Relaxed structures from a DFT study of O on C's site next to a vacancy of Si in SiC (F-43m); 3C polytype

They can include metastable forms, forms that only their symmetry keeps from distorting, and reference structures, such as a clean host or a free molecule. Many lattices were held, and may come from another functional. Learned potentials proposed many of the starting structures, and made any amorphous part.

A supercell with the defect (107 C, 1 O and 107 Si atoms, charge +1, net moment 3 μB), relaxed in HSE06:
215
Lattice="0 13.0701 0 -13.0701 0 0 0 0 13.0701" pbc="T T T"
Si -13.068 0.002 0.001
Si -8.714 0 0
Si -4.354 0.003 0.002
Si -10.892 2.178 -0.001
Si -6.534 2.173 0.004
Si -2.177 2.18 0.001
Si -8.714 4.356 -0.001
Si 0.001 4.356 0
Si -10.897 6.536 0.004
Si -6.532 6.538 0.008
Si -2.17 6.534 0.008
Si -13.067 8.716 0.002
Si -4.35 8.719 0.017
Si -10.89 10.893 0.001
Si -6.535 10.9 0.008
Si -2.174 10.896 0.004
C -11.981 1.089 1.088
C -7.623 1.085 1.089
C -3.267 1.091 1.089
C -9.803 3.267 1.087
C -5.445 3.276 1.081
C -1.09 3.269 1.088
C -11.985 5.447 1.089
C -7.622 5.448 1.085
C -3.268 5.45 1.087
C -9.794 7.625 1.081
C -5.444 7.626 1.091
C -1.089 7.628 1.089
C -11.979 9.803 1.089
C -7.62 9.801 1.087
C -3.263 9.806 1.092
C -9.801 11.98 1.088
C -5.442 11.981 1.089
C -1.088 11.982 1.091
Si -10.892 -0.001 2.177
Si -6.535 -0.001 2.177
Si -2.177 0.002 2.18
Si -8.715 2.176 2.175
Si -4.355 2.181 2.176
Si 0 2.178 2.177
Si -10.894 4.355 2.175
Si -6.535 4.357 2.178
Si -2.178 4.356 2.178
Si -8.713 6.535 2.178
Si -4.355 6.535 2.183
Si -0.001 6.535 2.177
Si -10.889 8.715 2.176
Si -6.535 8.714 2.183
Si -2.175 8.716 2.181
Si -13.068 10.893 2.18
Si -8.714 10.892 2.178
Si -4.354 10.895 2.181
C -9.803 1.087 3.265
C -5.444 1.085 3.263
C -1.09 1.089 3.268
C -11.983 3.267 3.265
C -7.625 3.265 3.262
C -3.268 3.268 3.266
C -9.805 5.445 3.262
C -5.446 5.446 3.268
C -1.089 5.447 3.264
C -11.986 7.625 3.263
C -7.624 7.624 3.268
C -3.266 7.626 3.267
C -9.801 9.802 3.266
C -5.444 9.804 3.267
C -1.089 9.803 3.269
C -11.981 11.98 3.268
C -7.623 11.981 3.264
C -3.267 11.981 3.269
Si -6.538 2.17 4.348
Si -8.719 4.351 4.348
Si -10.9 6.532 4.348
Si 0 0 4.356
Si -10.895 2.175 4.353
Si -2.179 2.178 4.356
Si -4.357 4.356 4.356
Si -0.003 4.355 4.354
Si -6.538 6.532 4.356
Si -2.174 6.536 4.351
Si -8.714 8.713 4.356
Si -4.355 8.715 4.353
Si -0.001 8.715 4.359
Si -10.892 10.891 4.356
Si -6.534 10.896 4.351
Si -2.177 10.893 4.358
Si -8.715 13.067 4.354
Si -4.355 13.069 4.359
C -11.983 1.087 5.445
C -7.625 1.083 5.443
C -3.267 1.088 5.447
C -9.807 3.263 5.442
C -5.447 3.254 5.432
C -1.091 3.267 5.445
C -11.987 5.445 5.443
C -7.631 5.439 5.437
C -3.257 5.449 5.437
C -9.816 7.623 5.432
C -5.444 7.626 5.442
C -11.982 9.803 5.447
C -7.622 9.813 5.437
C -9.803 11.979 5.445
C -1.09 11.98 5.447
C -1.097 7.625 5.454
C -3.27 9.8 5.45
C -5.445 11.973 5.454
Si -6.535 0 6.535
Si -2.178 0.001 6.534
Si -8.719 2.17 6.529
Si -4.357 2.178 6.533
Si -0.002 2.176 6.533
Si -6.557 4.339 6.517
Si -10.9 4.351 6.529
Si -2.178 4.356 6.534
Si -8.731 6.513 6.517
Si -4.356 6.542 6.52
Si 0 6.535 6.535
Si -10.892 8.713 6.533
Si -6.528 8.714 6.52
Si -2.182 8.72 6.541
Si -8.714 10.892 6.534
Si -4.35 10.888 6.541
Si 0.001 10.892 6.534
Si -10.894 13.068 6.533
C -5.323 5.31 7.488
C -7.76 7.747 7.488
C -9.805 1.083 7.623
C -5.446 1.089 7.624
C -1.089 1.085 7.625
C -11.987 3.265 7.623
C -7.631 3.258 7.618
C -3.257 3.258 7.627
C -9.811 5.439 7.618
C -1.094 5.449 7.627
C -11.98 7.624 7.624
C -9.812 9.813 7.627
C -1.091 9.802 7.628
C -11.985 11.981 7.625
C -7.621 11.976 7.627
C -3.268 11.979 7.628
C -3.295 7.621 7.656
C -5.449 9.775 7.656
Si -8.713 0 8.713
Si -4.355 0.005 8.713
Si -0.001 -0.001 8.713
Si -10.9 2.17 8.711
Si -6.538 2.178 8.71
Si -2.173 2.173 8.714
Si -8.731 4.339 8.691
Si -4.355 4.342 8.72
Si 0 4.357 8.713
Si -10.892 6.532 8.71
Si -2.17 6.538 8.716
Si -13.065 8.715 8.713
Si -8.728 8.715 8.72
Si -4.32 8.749 8.718
Si -10.897 10.897 8.714
Si -6.532 10.9 8.716
Si -2.17 10.9 8.713
C -11.986 1.085 9.804
C -7.624 1.089 9.802
C -3.266 1.088 9.805
C -9.816 3.254 9.802
C -5.444 3.264 9.804
C -1.097 3.276 9.803
C -11.981 5.446 9.802
C -3.295 5.478 9.8
C -9.806 7.626 9.804
C -1.087 7.626 9.804
C -11.982 9.804 9.805
C -7.592 9.775 9.8
C -3.264 9.806 9.813
C -9.794 11.973 9.803
C -5.444 11.983 9.804
C -1.089 11.981 9.806
C -7.76 5.31 9.925
O -5.283 7.786 9.965
Si -6.535 0.005 10.892
Si -2.175 0.003 10.894
Si -8.714 2.178 10.891
Si -4.355 2.175 10.893
Si -0.001 2.181 10.893
Si -6.528 4.342 10.892
Si -10.892 4.355 10.891
Si -2.182 4.363 10.898
Si -13.065 6.535 10.892
Si -8.728 6.542 10.892
Si -4.322 6.541 10.927
Si -10.895 8.715 10.893
Si -6.529 8.749 10.927
Si -2.161 8.72 10.897
Si -13.067 10.895 10.894
Si -8.707 10.888 10.898
Si -4.35 10.909 10.897
Si -10.889 13.069 10.893
C -9.802 1.088 11.981
C -5.444 1.088 11.982
C -1.089 1.091 11.982
C -11.982 3.268 11.981
C -7.622 3.258 11.991
C -3.27 3.272 11.978
C -9.811 5.448 11.991
C -1.091 5.45 11.98
C -5.449 5.478 11.953
C -11.982 7.626 11.982
C -7.592 7.621 11.954
C -3.264 7.635 11.984
C -9.798 9.8 11.978
C -5.435 9.806 11.984
C -1.086 9.806 11.985
C -11.979 11.981 11.982
C -7.62 11.979 11.98
C -3.263 11.984 11.985
Si -4.35 4.363 13.066
Si -8.707 8.72 13.066

A supercell with the defect (107 C, 1 O and 107 Si atoms, charge +1, net moment 1 μB), relaxed in HSE06:
215
Lattice="0 13.0701 0 -13.0701 0 0 0 0 13.0701" pbc="T T T"
Si -13.068 0.002 0.001
Si -8.714 0 0
Si -4.354 0.004 0.003
Si -6.534 2.173 0.004
Si -2.177 2.18 0.001
Si 0.001 4.356 0
Si -10.894 6.535 0.002
Si -6.532 6.537 0.008
Si -2.17 6.535 0.008
Si -13.066 8.715 0.002
Si -4.35 8.72 0.018
Si -10.89 10.892 0
Si -6.535 10.901 0.009
Si -2.173 10.896 0.004
C -11.981 1.09 1.088
C -7.623 1.085 1.089
C -3.267 1.092 1.09
C -9.803 3.267 1.086
C -5.445 3.276 1.081
C -1.091 3.27 1.088
C -11.984 5.447 1.088
C -7.622 5.448 1.084
C -3.268 5.45 1.087
C -9.794 7.624 1.08
C -5.444 7.626 1.091
C -1.088 7.628 1.089
C -11.978 9.803 1.089
C -7.62 9.801 1.087
C -3.263 9.807 1.093
C -9.801 11.98 1.088
C -5.442 11.982 1.09
C -1.087 11.983 1.091
Si -10.892 -0.001 2.177
Si -6.535 -0.001 2.177
Si -2.177 0.002 2.18
Si -8.716 2.175 2.175
Si -4.355 2.182 2.177
Si -0.001 2.178 2.178
Si -10.895 4.355 2.174
Si -6.535 4.357 2.177
Si -2.179 4.357 2.179
Si -8.713 6.534 2.177
Si -4.355 6.535 2.183
Si -0.001 6.535 2.177
Si -10.889 8.715 2.176
Si -6.535 8.715 2.182
Si -2.175 8.716 2.182
Si -13.068 10.893 2.18
Si -8.714 10.892 2.178
Si -4.354 10.895 2.182
C -9.804 1.087 3.265
C -5.445 1.086 3.264
C -1.09 1.09 3.268
C -11.984 3.267 3.266
C -7.626 3.264 3.261
C -3.269 3.27 3.268
C -9.806 5.444 3.26
C -5.447 5.446 3.267
C -1.091 5.448 3.266
C -11.985 7.625 3.263
C -7.624 7.623 3.267
C -3.266 7.626 3.267
C -9.801 9.802 3.266
C -5.444 9.805 3.266
C -1.089 9.803 3.27
C -11.981 11.98 3.268
C -7.623 11.981 3.264
C -3.267 11.982 3.27
Si -6.539 2.171 4.349
Si -8.721 4.35 4.346
Si -10.9 6.532 4.348
Si -4.355 -0.001 4.36
Si -0.001 0 4.356
Si -10.896 2.175 4.353
Si -2.18 2.179 4.357
Si -4.36 4.357 4.358
Si -0.004 4.355 4.355
Si -6.539 6.532 4.355
Si -2.177 6.537 4.355
Si -8.714 8.712 4.356
Si -4.355 8.715 4.351
Si -0.001 8.715 4.359
Si -10.892 10.89 4.356
Si -6.534 10.896 4.351
Si -2.177 10.893 4.358
Si -8.715 13.067 4.353
C -11.984 1.087 5.445
C -7.626 1.082 5.443
C -3.269 1.09 5.448
C -9.807 3.262 5.441
C -5.45 3.257 5.435
C -1.093 3.269 5.447
C -11.987 5.445 5.444
C -7.633 5.437 5.433
C -3.266 5.451 5.444
C -9.815 7.622 5.432
C -5.444 7.628 5.439
C -11.981 9.802 5.447
C -7.621 9.812 5.437
C -9.803 11.978 5.445
C -1.091 11.98 5.448
C -1.098 7.624 5.455
C -3.27 9.8 5.45
C -5.445 11.973 5.454
Si -6.535 -0.001 6.535
Si -2.179 0.001 6.534
Si -8.721 2.168 6.528
Si -4.36 2.18 6.534
Si -0.004 2.177 6.533
Si -6.565 4.34 6.518
Si -10.899 4.351 6.529
Si -2.182 4.358 6.536
Si -8.728 6.511 6.516
Si -4.367 6.547 6.527
Si 0 6.535 6.536
Si -10.89 8.711 6.533
Si -6.527 8.713 6.519
Si -2.183 8.72 6.542
Si -8.713 10.89 6.533
Si -4.35 10.888 6.541
Si 0.001 10.892 6.534
Si -10.895 13.067 6.533
C -5.357 5.33 7.508
C -7.742 7.73 7.492
C -9.806 1.082 7.623
C -5.447 1.089 7.625
C -1.091 1.088 7.626
C -11.987 3.265 7.623
C -7.633 3.255 7.616
C -3.266 3.266 7.628
C -9.809 5.438 7.617
C -1.095 5.449 7.628
C -11.98 7.623 7.624
C -9.805 9.807 7.627
C -1.091 9.801 7.628
C -11.984 11.98 7.625
C -7.621 11.976 7.627
C -3.268 11.979 7.628
C -3.297 7.622 7.658
C -5.448 9.775 7.656
Si -8.713 -0.001 8.713
Si -4.355 0.005 8.713
Si -0.001 -0.001 8.714
Si -10.9 2.17 8.71
Si -6.539 2.176 8.71
Si -2.178 2.177 8.715
Si -8.728 4.338 8.689
Si -4.368 4.349 8.726
Si -0.001 4.358 8.713
Si -10.89 6.531 8.709
Si -2.172 6.538 8.716
Si -13.065 8.714 8.713
Si -8.718 8.706 8.72
Si -4.321 8.751 8.721
Si -10.894 10.893 8.714
Si -6.531 10.899 8.716
Si -2.169 10.901 8.713
C -11.985 1.085 9.804
C -7.624 1.088 9.802
C -3.266 1.088 9.805
C -9.815 3.254 9.8
C -5.445 3.26 9.806
C -1.098 3.277 9.803
C -11.98 5.446 9.802
C -3.297 5.48 9.801
C -9.803 7.624 9.803
C -1.088 7.626 9.804
C -11.98 9.803 9.804
C -7.589 9.774 9.8
C -3.263 9.808 9.814
C -9.793 11.972 9.803
C -5.444 11.983 9.805
C -1.088 11.981 9.806
C -7.744 5.313 9.91
O -5.28 7.792 9.97
Si -6.535 0.004 10.893
Si -2.175 0.004 10.894
Si -8.714 2.178 10.89
Si -4.355 2.174 10.893
Si -0.002 2.182 10.893
Si -6.527 4.341 10.891
Si -10.89 4.355 10.889
Si -2.184 4.364 10.898
Si -13.065 6.535 10.892
Si -8.719 6.541 10.886
Si -4.322 6.544 10.929
Si -10.893 8.713 10.892
Si -6.526 8.75 10.929
Si -2.16 8.72 10.898
Si -13.066 10.894 10.893
Si -8.706 10.887 10.897
Si -4.35 10.91 10.898
Si -10.889 13.068 10.893
C -9.801 1.088 11.98
C -5.444 1.088 11.983
C -1.089 1.092 11.982
C -11.982 3.269 11.98
C -7.621 3.259 11.99
C -3.27 3.272 11.978
C -9.806 5.448 11.986
C -5.449 5.478 11.954
C -1.091 5.45 11.98
C -11.98 7.625 11.981
C -7.59 7.621 11.953
C -3.263 7.636 11.986
C -9.797 9.799 11.978
C -5.433 9.808 11.986
C -1.085 9.806 11.985
C -11.978 11.981 11.981
C -7.62 11.978 11.98
C -3.263 11.985 11.985
Si -10.892 2.178 13.068
Si -8.713 4.355 13.068
Si -4.35 4.363 13.066
Si -8.706 8.719 13.065
